Relaxed structures: F-43m InP(100) on F-43m TiNiSn(100)

2 cells of InP(100) on 2 of TiNiSn(100), with [001] along [001]; the film is strained by +0.1% and +0.1% in the plane and −0.1% along its normal. The learned potential PET-MAD placed the film on the substrate, for up to three pairs of terminations. DFT then relaxed up to 6 Å on each side of the interface, with the rest of the substrate held and the rest of the film rigid, and the same atoms of each slab alone.

The interface (16 In, 16 Ni, 16 P, 16 Sn and 16 Ti atoms), relaxed in r2SCAN+rVV10:
80
Lattice="4.1671 4.1671 0 -4.1671 4.1671 0 0 0 60.48" pbc="T T F"
Ni 0.001 6.252 7.495
Sn -0.001 0.18 8.583
Sn -0.002 3.988 8.582
Ti -1.958 6.255 8.838
Ti 1.958 6.253 8.838
Ni -2.084 4.167 10.179
Ni 2.084 4.166 10.179
Ti 0 0.001 11.628
Ti 0 4.165 11.627
Sn -2.083 6.249 11.685
Sn 2.08 6.249 11.686
Ni 0 2.084 13.126
Ni 0 6.251 13.126
Sn 0 0 14.599
Ti -2.084 2.084 14.599
Ti 2.084 2.084 14.599
Sn 0 4.167 14.599
Ni -2.084 4.167 16.073
Ni 2.084 4.167 16.073
Ti 0 0 17.546
Sn -2.084 2.084 17.546
Sn 2.084 2.084 17.546
Ti 0 4.167 17.546
Ni 0 2.084 19.019
Ni 0 6.251 19.019
Sn 0 0 20.492
Ti -2.084 2.084 20.492
Ti 2.084 2.084 20.492
Sn 0 4.167 20.492
Ni -2.084 4.167 21.966
Ni 2.084 4.167 21.966
Ti 0 0 23.439
Sn -2.084 2.084 23.439
Sn 2.084 2.084 23.439
Ti 0 4.167 23.439
Ni 0 2.084 24.912
Ni 0 6.251 24.912
Sn -0.002 0.002 26.389
Sn -0.002 4.166 26.389
Ti -2.081 6.251 26.364
Ti 2.079 6.251 26.364
Ni -2.086 4.168 27.853
Ni 2.082 4.168 27.853
Sn -2.054 2.085 29.301
Sn 2.047 2.085 29.301
Ti -0.003 0.03 29.356
Ti -0.003 4.141 29.356
Ni -0.004 2.086 30.762
In -0.004 6.253 31.3
P -0.006 0.306 32.101
P -0.006 3.866 32.101
In -2.089 4.17 33.586
In 2.078 4.17 33.586
P -2.074 6.254 35.062
P 2.063 6.254 35.061
In -0.005 2.087 36.536
In -0.005 6.254 36.536
P -0.005 4.17 38.005
P 4.162 4.17 38.005
In -2.089 4.17 39.475
In 2.079 4.17 39.475
P 2.079 2.087 40.944
P 2.078 6.254 40.944
In -0.005 2.087 42.414
In -0.005 6.254 42.414
P -0.005 4.17 43.883
P 4.162 4.17 43.883
In -2.089 4.17 45.353
In 2.079 4.17 45.353
P 2.079 2.087 46.822
P 2.078 6.254 46.822
In -0.005 2.087 48.291
In -0.005 6.254 48.291
P -0.003 0.009 49.752
P -0.001 4.164 49.751
In -2.085 4.172 51.235
In 2.08 4.175 51.235
P -1.782 6.258 52.786
P 1.784 6.258 52.787
In 0.002 2.081 53.001

The strained slab of F-43m InP(100) alone (16 In and 16 P atoms), relaxed in r2SCAN+rVV10:
32
Lattice="4.1671 4.1671 0 -4.1671 4.1671 0 0 0 34.56" pbc="T T F"
In -0.006 6.258 6.632
P -0.006 0.299 6.885
P -0.006 3.882 6.885
In -2.089 4.174 8.446
In 2.078 4.174 8.446
P 2.082 2.09 9.931
P 2.074 6.257 9.931
In -0.006 2.091 11.398
In -0.006 6.258 11.398
P -0.006 0.007 12.868
P -0.006 4.174 12.868
In -2.089 4.174 14.337
In 2.078 4.174 14.337
P -2.089 2.091 15.807
P 2.078 2.091 15.807
In -0.006 2.091 17.276
In -0.006 6.258 17.276
P -0.006 0.007 18.746
P -0.006 4.174 18.746
In -2.089 4.174 20.215
In 2.078 4.174 20.215
P -2.089 2.091 21.685
P 2.078 2.091 21.685
In -0.006 2.091 23.154
In -0.006 6.258 23.154
P -0.004 0.013 24.614
P -0.002 4.168 24.613
In -2.086 4.176 26.098
In 2.079 4.179 26.097
P -1.783 6.262 27.648
P 1.784 6.262 27.649
In 0.001 2.085 27.864

The interface (16 In, 16 Ni, 16 P, 16 Sn and 16 Ti atoms), relaxed in r2SCAN+rVV10:
80
Lattice="4.1671 4.1671 0 -4.1671 4.1671 0 0 0 60.48" pbc="T T F"
Ni 0.001 6.252 6.595
Sn -0.001 0.18 7.683
Sn -0.002 3.988 7.682
Ti -1.958 6.255 7.938
Ti 1.958 6.253 7.938
Ni -2.084 4.167 9.279
Ni 2.084 4.166 9.278
Ti 0 0.001 10.728
Ti 0 4.165 10.727
Sn -2.083 6.249 10.785
Sn 2.08 6.249 10.785
Ni 0 2.084 12.226
Ni 0 6.251 12.226
Sn 0 0 13.699
Ti -2.084 2.084 13.699
Ti 2.084 2.084 13.699
Sn 0 4.167 13.699
Ni -2.084 4.167 15.172
Ni 2.084 4.167 15.172
Ti 0 0 16.645
Sn -2.084 2.084 16.645
Sn 2.084 2.084 16.645
Ti 0 4.167 16.645
Ni 0 2.084 18.119
Ni 0 6.251 18.119
Sn 0 0 19.592
Ti -2.084 2.084 19.592
Ti 2.084 2.084 19.592
Sn 0 4.167 19.592
Ni -2.084 4.167 21.065
Ni 2.084 4.167 21.065
Ti 0 0 22.538
Sn -2.084 2.084 22.538
Sn 2.084 2.084 22.538
Ti 0 4.167 22.538
Ni 0 2.084 24.012
Ni 0 6.251 24.012
Sn -0.003 0.007 25.49
Sn -0.003 4.16 25.49
Ti -2.072 6.251 25.472
Ti 2.068 6.251 25.471
Ni -2.087 4.167 26.964
Ni 2.08 4.167 26.964
Sn -2.053 2.083 28.414
Sn 2.043 2.083 28.415
Ti -0.005 0.038 28.452
Ti -0.005 4.129 28.452
Ni -0.006 2.083 29.704
P -0.005 6.251 29.898
In -0.01 0.314 31.503
In -0.01 3.852 31.503
P -2.094 4.166 32.982
P 2.074 4.166 32.982
In -2.081 6.249 34.455
In 2.058 6.249 34.455
P -0.011 2.082 35.93
P -0.012 6.249 35.93
In -0.012 4.166 37.4
In 4.156 4.166 37.4
P -2.095 4.166 38.869
P 2.072 4.166 38.869
In 2.072 2.082 40.339
In 2.072 6.249 40.339
P -0.011 2.082 41.808
P -0.012 6.249 41.808
In -0.012 4.166 43.277
In 4.156 4.166 43.277
P -2.095 4.166 44.747
P 2.072 4.166 44.747
In 2.072 2.082 46.216
In 2.072 6.249 46.216
P -0.011 2.082 47.686
P -0.012 6.249 47.686
In -0.008 4.189 49.151
In -0.006 8.308 49.153
P -2.091 4.162 50.644
P 2.075 4.162 50.643
In -1.611 2.08 52.049
In 1.604 2.08 52.045
P 0.001 2.067 53.871

The strained slab of F-43m InP(100) alone (16 In and 16 P atoms), relaxed in r2SCAN+rVV10:
32
Lattice="4.1671 4.1671 0 -4.1671 4.1671 0 0 0 38.4" pbc="T T F"
P -0.016 6.252 7.123
In -0.017 4.652 8.942
In -0.017 7.851 8.944
P -2.099 4.166 10.364
P 2.066 4.166 10.363
In 2.052 2.082 11.853
In 2.084 6.249 11.853
P -0.016 2.078 13.322
P -0.016 6.245 13.322
In -0.016 4.162 14.792
In 4.151 4.162 14.792
P -2.099 4.162 16.262
P 2.068 4.162 16.262
In 2.068 2.078 17.731
In 2.068 6.245 17.731
P -0.016 2.078 19.2
P -0.016 6.245 19.2
In -0.016 4.162 20.67
In 4.151 4.162 20.67
P -2.099 4.162 22.139
P 2.068 4.162 22.139
In 2.068 2.078 23.609
In 2.068 6.245 23.609
P -0.016 2.078 25.078
P -0.016 6.245 25.078
In -0.012 4.185 26.543
In -0.01 8.304 26.545
P -2.095 4.158 28.036
P 2.071 4.158 28.035
In -1.615 2.075 29.441
In 1.6 2.076 29.438
P -0.004 2.063 31.264
